Relaxed structures: Pnma TiB(001) on P63/mmc PtSn(10-11)

3 cells of TiB(001) on 2 of PtSn(10-11), with [1-10] along [2-1-1-3]; the film is strained by +1.0% and −4.3% in the plane and +0.9% along its normal. The learned potential PET-MAD placed the film on the substrate, for up to three pairs of terminations. DFT then relaxed up to 6 Å on each side of the interface, with the rest of the substrate held and the rest of the film rigid, and the same atoms of each slab alone.

The interface (36 B, 16 Pt, 16 Sn and 36 Ti atoms), relaxed in r2SCAN+rVV10:
104
Lattice="2.064 6.5315 0 -8.2561 0 0 0 0 38.4" pbc="T T F"
Pt -4.126 5.433 6.888
Pt 0.002 5.433 6.888
Sn -6.187 1.312 7.742
Sn -2.059 1.312 7.742
Pt -4.123 3.011 8.138
Pt 0.005 3.011 8.138
Sn -6.188 4.789 8.34
Sn -2.059 4.789 8.34
Pt -4.128 0.706 9.591
Pt 0 0.706 9.591
Sn -4.125 3.142 10.828
Sn 0.003 3.142 10.828
Pt -6.19 4.931 11.075
Pt -2.062 4.931 11.075
Sn -6.19 0.189 11.3
Sn -2.062 0.189 11.3
Pt -6.188 2.614 12.548
Pt -2.063 2.634 12.551
Sn -6.138 5.06 13.807
Sn -2.106 5.081 13.795
Pt -2.062 0.341 13.973
Pt -6.189 0.357 14.083
Sn -4.123 2.159 14.298
Sn -0.004 2.066 14.359
Pt -0.005 4.545 15.408
Pt -4.088 4.629 15.63
Sn -2.191 0.372 16.726
Sn -6.108 0.427 17.045
Pt -4.105 2.232 17.006
Sn -6.316 3.837 17.011
Pt -0.073 2.06 17.203
Sn -1.888 4.207 17.214
Ti -4.186 4.334 18.868
Ti 1.96 6.494 18.896
Ti -2.14 2.062 18.996
B -4.387 1.985 19.163
B -0.257 6.335 19.208
B -6.391 4.215 19.264
B -3.586 0.648 20.019
Ti 0.395 2.649 19.983
B -5.633 2.852 20.032
B 0.542 5.017 19.977
Ti -5.808 0.452 20.073
Ti -1.702 4.817 20.081
Ti -3.733 2.663 21.239
Ti -1.669 0.479 21.27
B -7.683 0.67 21.311
B -1.484 2.841 21.316
Ti -5.796 4.85 21.27
B -3.558 5.022 21.333
B -0.199 2.017 22.204
B -2.27 4.182 22.228
B -4.334 6.369 22.225
Ti -4.157 0.02 22.357
Ti -6.218 2.196 22.351
Ti -0.03 4.369 22.355
Ti -0.021 0.024 23.517
Ti -2.082 2.2 23.518
Ti -4.15 4.375 23.526
B -4.329 2.015 23.636
B -6.395 4.189 23.635
B -0.203 6.368 23.636
B -3.554 0.667 24.531
B -5.618 2.845 24.531
B 0.574 5.022 24.531
Ti -5.797 0.48 24.645
Ti 0.395 2.657 24.645
Ti -1.669 4.835 24.645
Ti -1.669 0.481 25.814
Ti -3.732 2.658 25.814
Ti -5.797 4.835 25.814
B -7.681 0.667 25.929
B -1.489 2.845 25.929
B -3.553 5.022 25.929
B -0.203 2.013 26.819
B -2.267 4.19 26.819
B -4.331 6.367 26.819
Ti -4.149 0.025 26.936
Ti -6.213 2.202 26.936
Ti -0.021 4.379 26.936
Ti -0.016 0.03 28.103
Ti -2.08 2.207 28.103
Ti -4.144 4.384 28.103
B -4.326 2.015 28.224
B -6.39 4.193 28.224
B -0.198 6.37 28.224
B -3.542 0.671 29.122
B -5.606 2.849 29.122
B 0.586 5.026 29.122
Ti -5.787 0.494 29.193
Ti 0.405 2.671 29.193
Ti -1.659 4.848 29.193
Ti -1.658 0.491 30.401
Ti -3.723 2.668 30.401
Ti -5.787 4.845 30.401
B -7.693 0.665 30.567
B -1.501 2.842 30.567
B -3.565 5.02 30.567
B -0.155 2.072 31.26
B -2.219 4.249 31.26
B -4.283 6.426 31.26
Ti -6.272 2.094 31.541
Ti -0.08 4.271 31.541
Ti -2.144 6.449 31.541

The strained slab of Pnma TiB(001) alone (36 B and 36 Ti atoms), relaxed in r2SCAN+rVV10:
72
Lattice="2.064 6.5315 0 -8.2561 0 0 0 0 25.92" pbc="T T F"
Ti -2.135 2.094 6.609
Ti -4.199 4.271 6.608
Ti 1.993 6.448 6.608
B -4.257 2.107 6.958
B -6.321 4.284 6.958
B -0.129 6.461 6.958
B -3.552 0.692 7.664
B -5.616 2.869 7.664
B 0.576 5.046 7.664
Ti -5.792 0.492 7.784
Ti 0.4 2.67 7.784
Ti -1.664 4.847 7.784
Ti -1.665 0.489 9.025
B -7.678 0.664 9.04
Ti -3.73 2.666 9.025
B -1.486 2.842 9.04
Ti -5.794 4.843 9.025
B -3.55 5.019 9.04
B -0.201 2.01 9.942
B -2.265 4.187 9.942
B -4.329 6.365 9.942
Ti -4.15 0.018 10.066
Ti -6.213 2.196 10.066
Ti -0.021 4.373 10.066
Ti -0.018 0.021 11.247
Ti -2.082 2.199 11.247
Ti -4.146 4.376 11.247
B -4.332 2.007 11.369
B -6.396 4.184 11.369
B -0.204 6.362 11.369
B -3.554 0.662 12.26
B -5.617 2.839 12.26
B 0.575 5.017 12.26
Ti -5.797 0.475 12.374
Ti 0.395 2.652 12.374
Ti -1.669 4.829 12.374
Ti -1.668 0.476 13.543
Ti -3.732 2.653 13.543
Ti -5.796 4.83 13.543
B -7.681 0.662 13.658
B -1.489 2.839 13.658
B -3.553 5.016 13.658
B -0.203 2.008 14.548
B -2.267 4.185 14.548
B -4.331 6.362 14.548
Ti -4.149 0.019 14.665
Ti -6.213 2.197 14.665
Ti -0.021 4.374 14.665
Ti -0.016 0.024 15.832
Ti -2.08 2.202 15.832
Ti -4.144 4.379 15.832
B -4.325 2.01 15.953
B -6.39 4.187 15.953
B -0.197 6.364 15.953
Ti -5.787 0.489 16.921
B -3.542 0.666 16.851
Ti 0.405 2.666 16.921
B -5.606 2.843 16.851
Ti -1.659 4.843 16.921
B 0.586 5.02 16.851
Ti -1.658 0.485 18.13
Ti -3.722 2.663 18.13
Ti -5.786 4.84 18.13
B -7.693 0.66 18.296
B -1.501 2.837 18.296
B -3.565 5.014 18.296
B -0.155 2.067 18.989
B -2.219 4.244 18.989
B -4.283 6.421 18.989
Ti -6.272 2.089 19.27
Ti -0.08 4.266 19.27
Ti -2.144 6.443 19.27

The interface (36 B, 16 Pt, 16 Sn and 36 Ti atoms), relaxed in r2SCAN+rVV10:
104
Lattice="2.064 6.5315 0 -8.2561 0 0 0 0 38.4" pbc="T T F"
Sn -6.188 1.332 7.064
Sn -2.06 1.332 7.064
Pt -4.123 3.107 7.38
Pt 0.005 3.107 7.38
Sn -6.188 4.75 7.505
Sn -2.06 4.75 7.505
Pt -4.13 0.631 8.701
Pt -0.002 0.631 8.701
Sn -4.126 3.113 10.019
Sn 0.002 3.113 10.019
Pt -6.191 4.928 10.284
Pt -2.063 4.928 10.284
Sn -6.19 0.193 10.489
Sn -2.062 0.193 10.489
Pt -6.192 2.618 11.751
Pt -2.064 2.618 11.751
Sn -6.175 5.137 12.966
Sn -2.073 5.001 13.058
Pt -6.109 0.306 13.248
Pt -2.149 0.352 13.246
Sn 0.016 2.078 13.489
Sn -4.143 2.183 13.52
Pt 0.138 4.533 14.692
Pt -4.375 4.442 14.882
Sn -5.903 0.522 15.933
Sn -2.213 0.452 15.943
Sn -2.077 4.003 16.122
Pt -0.107 2.185 16.203
Pt -6.093 6.041 16.805
Sn -6.218 3.505 16.904
Pt -3.922 2.127 17.169
Pt -1.948 6 17.892
Ti -0.326 1.289 18.749
B -2.594 1.121 18.81
Ti -2.295 3.446 18.844
Ti -4.393 5.616 18.757
B -4.567 3.325 18.902
B 1.639 5.529 18.899
Ti -4.548 1.264 19.876
Ti -6.584 3.405 19.894
Ti -0.339 5.542 19.894
B -6.75 1.029 20.135
B -0.541 3.195 20.182
B -2.589 5.403 20.15
B 0.231 1.857 20.991
B -1.816 4.055 21.001
B -3.888 6.232 20.96
Ti -2.037 1.658 21.062
Ti -4.076 3.86 21.063
Ti -6.135 6.034 21.06
Ti -1.992 6.059 22.249
Ti -6.136 1.698 22.258
B -3.891 1.88 22.346
Ti 0.074 3.862 22.266
B -5.948 4.053 22.344
B 0.244 6.228 22.35
B -2.603 1.04 23.251
B -4.666 3.217 23.254
B 1.528 5.394 23.257
Ti -0.358 1.227 23.369
Ti -2.422 3.413 23.362
Ti -4.481 5.583 23.363
Ti -4.486 1.229 24.529
Ti -6.55 3.406 24.529
Ti -0.357 5.584 24.529
B -6.729 1.043 24.645
B -0.537 3.22 24.645
B -2.601 5.397 24.645
B 0.242 1.874 25.546
B -1.822 4.051 25.546
B -3.886 6.228 25.546
Ti -2.003 1.684 25.659
Ti -4.067 3.861 25.659
Ti -6.131 6.039 25.659
Ti -6.142 1.676 26.81
Ti 0.05 3.853 26.81
Ti -2.014 6.03 26.81
B -3.888 1.873 26.92
B -5.952 4.05 26.92
B 0.24 6.227 26.92
B -2.61 1.032 27.817
B -4.674 3.209 27.817
B 1.518 5.386 27.817
Ti -0.373 1.213 27.954
Ti -2.438 3.39 27.954
Ti -4.502 5.568 27.954
Ti -4.496 1.218 29.076
Ti -6.56 3.395 29.076
Ti -0.368 5.573 29.076
B -6.751 1.023 29.237
B -0.559 3.2 29.237
B -2.623 5.378 29.237
B 0.236 1.876 30.079
B -1.828 4.054 30.079
B -3.892 6.231 30.079
Ti -2.002 1.663 30.36
Ti -4.066 3.84 30.36
Ti -6.13 6.017 30.36
B -3.998 1.757 31.244
B -6.062 3.934 31.244
B 0.13 6.112 31.244
Ti -6.131 1.741 31.365
Ti 0.061 3.918 31.365
Ti -2.003 6.095 31.365

The strained slab of Pnma TiB(001) alone (36 B and 36 Ti atoms), relaxed in r2SCAN+rVV10:
72
Lattice="2.064 6.5315 0 -8.2561 0 0 0 0 25.6" pbc="T T F"
Ti -0.353 1.165 6.514
Ti -2.417 3.342 6.514
Ti -4.481 5.519 6.514
B -2.478 1.149 6.677
B -4.542 3.326 6.677
B 1.65 5.503 6.677
Ti -4.505 1.226 7.498
Ti -6.569 3.403 7.498
Ti -0.376 5.58 7.498
B -6.73 1.012 7.812
B -0.538 3.189 7.812
B -2.602 5.366 7.812
B 0.248 1.852 8.642
B -1.817 4.03 8.642
B -3.881 6.207 8.642
Ti -2.002 1.67 8.813
Ti -4.066 3.847 8.813
Ti -6.13 6.024 8.813
Ti -6.116 1.684 9.93
Ti 0.077 3.862 9.93
Ti -1.988 6.039 9.93
B -3.883 1.86 10.064
B -5.947 4.037 10.064
B 0.246 6.214 10.064
B -2.603 1.017 10.975
B -4.667 3.194 10.975
B 1.525 5.371 10.975
Ti -0.348 1.219 11.066
Ti -2.412 3.396 11.066
Ti -4.476 5.573 11.066
Ti -4.487 1.208 12.233
Ti -6.551 3.386 12.233
Ti -0.359 5.563 12.233
B -6.731 1.022 12.349
B -0.539 3.199 12.349
B -2.603 5.376 12.349
B 0.24 1.853 13.25
B -1.824 4.03 13.25
B -3.888 6.207 13.25
Ti -2.005 1.663 13.363
Ti -4.069 3.84 13.363
Ti -6.133 6.018 13.363
Ti -6.144 1.655 14.514
Ti 0.049 3.832 14.514
Ti -2.015 6.009 14.514
B -3.89 1.852 14.624
B -5.954 4.029 14.624
B 0.238 6.206 14.624
B -2.611 1.011 15.521
B -4.675 3.188 15.521
B 1.517 5.365 15.521
Ti -0.375 1.192 15.658
Ti -2.439 3.369 15.658
Ti -4.503 5.547 15.658
Ti -4.497 1.197 16.781
Ti -6.561 3.374 16.781
Ti -0.369 5.551 16.781
B -6.753 1.002 16.941
B -0.561 3.179 16.941
B -2.625 5.357 16.941
B 0.234 1.855 17.784
B -1.83 4.032 17.784
B -3.894 6.21 17.784
Ti -2.004 1.641 18.065
Ti -4.068 3.819 18.065
Ti -6.132 5.996 18.065
B -4 1.736 18.948
B -6.064 3.913 18.948
B 0.128 6.091 18.948
Ti -6.132 1.72 19.07
Ti 0.06 3.897 19.07
Ti -2.004 6.074 19.07

The interface (36 B, 16 Pt, 16 Sn and 36 Ti atoms), relaxed in r2SCAN+rVV10:
104
Lattice="2.064 6.5315 0 -8.2561 0 0 0 0 38.4" pbc="T T F"
Sn -6.188 1.332 6.832
Sn -2.06 1.332 6.832
Pt -4.123 3.107 7.147
Pt 0.005 3.107 7.147
Sn -6.188 4.75 7.272
Sn -2.06 4.75 7.272
Pt -4.13 0.631 8.468
Pt -0.002 0.631 8.468
Sn -4.126 3.113 9.787
Sn 0.002 3.113 9.787
Pt -6.191 4.928 10.052
Pt -2.063 4.928 10.052
Sn -6.19 0.193 10.257
Sn -2.062 0.193 10.257
Pt -6.192 2.618 11.518
Pt -2.064 2.618 11.518
Sn -6.163 5.068 12.778
Sn -2.059 5.066 12.766
Pt -2.06 0.328 12.954
Pt -6.171 0.355 13.043
Sn -4.122 2.123 13.267
Sn 0.004 2.114 13.296
Pt -4.09 4.558 14.468
Pt 0.006 4.584 14.458
Sn -2.168 0.505 15.674
Sn -6.052 0.469 15.855
Pt -0.091 2.303 16.036
Pt -4.059 2.317 16.069
Sn -6.23 3.859 16.142
Sn -2.002 4.217 16.273
Pt -6.203 6.429 17.124
Pt -4.061 0.027 17.849
B -3.925 2.329 18.183
B -1.875 0.142 18.292
B -5.98 4.569 18.326
B -2.652 1.49 19.041
Ti -0.392 1.719 19.039
B -4.758 3.632 19.038
Ti -2.488 3.85 19.079
B 1.361 5.74 19.129
Ti -4.472 6.053 19.092
Ti -4.676 1.592 20.208
Ti -6.723 3.728 20.225
Ti -0.539 5.918 20.239
B -6.903 1.374 20.474
B -0.707 3.547 20.473
B -2.766 5.729 20.525
B -6.108 0.057 21.32
B 0.078 2.223 21.308
B -1.973 4.399 21.313
Ti -2.178 2.028 21.387
Ti -4.23 4.194 21.383
Ti 1.966 6.387 21.388
Ti -6.28 2.05 22.572
Ti -0.088 4.221 22.582
Ti -2.144 6.413 22.578
B -1.971 0.056 22.677
B -4.038 2.235 22.678
B -6.101 4.41 22.671
B -2.748 1.402 23.577
B -4.814 3.579 23.575
B 1.379 5.755 23.572
Ti -0.507 1.586 23.69
Ti -2.57 3.763 23.688
Ti -4.634 5.941 23.687
Ti -4.635 1.588 24.852
Ti -6.699 3.765 24.852
Ti -0.507 5.942 24.852
B -6.879 1.401 24.968
B -0.687 3.578 24.968
B -2.751 5.756 24.968
B -6.1 0.055 25.869
B 0.092 2.232 25.869
B -1.972 4.409 25.869
Ti -2.153 2.043 25.981
Ti -4.217 4.22 25.981
Ti 1.975 6.397 25.981
Ti -6.293 2.031 27.136
Ti -0.101 4.208 27.136
Ti -2.165 6.385 27.136
B -1.979 0.051 27.234
B -4.043 2.228 27.234
B -6.107 4.405 27.234
B -2.761 1.394 28.125
B -4.825 3.571 28.125
B 1.367 5.748 28.125
Ti -0.525 1.57 28.292
Ti -2.589 3.747 28.292
Ti -4.653 5.924 28.292
Ti -4.628 1.583 29.421
Ti -6.692 3.76 29.421
Ti -0.5 5.938 29.421
B -6.901 1.372 29.536
B -0.709 3.549 29.536
B -2.773 5.727 29.536
B -6.094 0.061 30.464
B 0.098 2.239 30.464
B -1.966 4.416 30.464
Ti -2.184 2.062 30.583
Ti -4.248 4.24 30.583
Ti 1.944 6.417 30.583
Ti -6.215 2.042 31.588
Ti -0.023 4.22 31.588
Ti -2.087 6.397 31.588

The strained slab of Pnma TiB(001) alone (36 B and 36 Ti atoms), relaxed in r2SCAN+rVV10:
72
Lattice="2.064 6.5315 0 -8.2561 0 0 0 0 26.88" pbc="T T F"
B -1.779 0.333 6.919
B -3.842 2.51 6.919
B -5.907 4.687 6.919
B -2.656 1.572 7.359
B -4.72 3.749 7.359
B 1.472 5.926 7.359
Ti -0.335 1.807 7.57
Ti -2.399 3.985 7.57
Ti -4.463 6.161 7.571
Ti -4.673 1.577 8.706
Ti -6.737 3.754 8.706
Ti -0.545 5.932 8.706
B -6.872 1.442 8.948
B -0.68 3.619 8.948
B -2.744 5.796 8.948
B -6.108 0.09 9.777
Ti -2.168 2.07 9.778
B 0.084 2.267 9.777
Ti -4.232 4.247 9.778
B -1.98 4.444 9.777
Ti 1.96 6.424 9.778
Ti -6.263 2.106 11.037
Ti -0.071 4.283 11.037
Ti -2.135 6.46 11.037
B -1.958 0.106 11.096
B -4.022 2.284 11.096
B -6.086 4.461 11.096
B -2.732 1.457 11.997
B -4.796 3.634 11.997
B 1.396 5.812 11.997
Ti -0.495 1.637 12.12
Ti -2.559 3.814 12.12
Ti -4.623 5.991 12.12
Ti -4.621 1.639 13.284
Ti -6.685 3.816 13.284
Ti -0.493 5.993 13.284
B -6.865 1.452 13.399
B -0.673 3.63 13.399
B -2.737 5.807 13.399
B -6.086 0.106 14.3
B 0.106 2.283 14.3
B -1.958 4.46 14.3
Ti -2.139 2.094 14.413
Ti -4.203 4.271 14.413
Ti 1.989 6.448 14.413
Ti -6.28 2.082 15.568
Ti -0.088 4.259 15.568
Ti -2.152 6.436 15.568
B -1.965 0.102 15.665
B -4.029 2.28 15.665
B -6.093 4.457 15.665
B -2.747 1.445 16.556
B -4.811 3.622 16.556
B 1.381 5.799 16.556
Ti -0.511 1.621 16.723
Ti -2.575 3.798 16.723
Ti -4.639 5.976 16.723
Ti -4.614 1.634 17.853
Ti -6.678 3.812 17.853
Ti -0.486 5.989 17.853
B -6.887 1.423 17.968
B -0.695 3.601 17.968
B -2.759 5.778 17.968
B -6.08 0.113 18.895
B 0.112 2.29 18.895
B -1.952 4.467 18.895
Ti -2.171 2.114 19.014
Ti -4.235 4.291 19.014
Ti 1.958 6.468 19.014
Ti -6.202 2.094 20.019
Ti -0.01 4.271 20.019
Ti -2.074 6.448 20.019
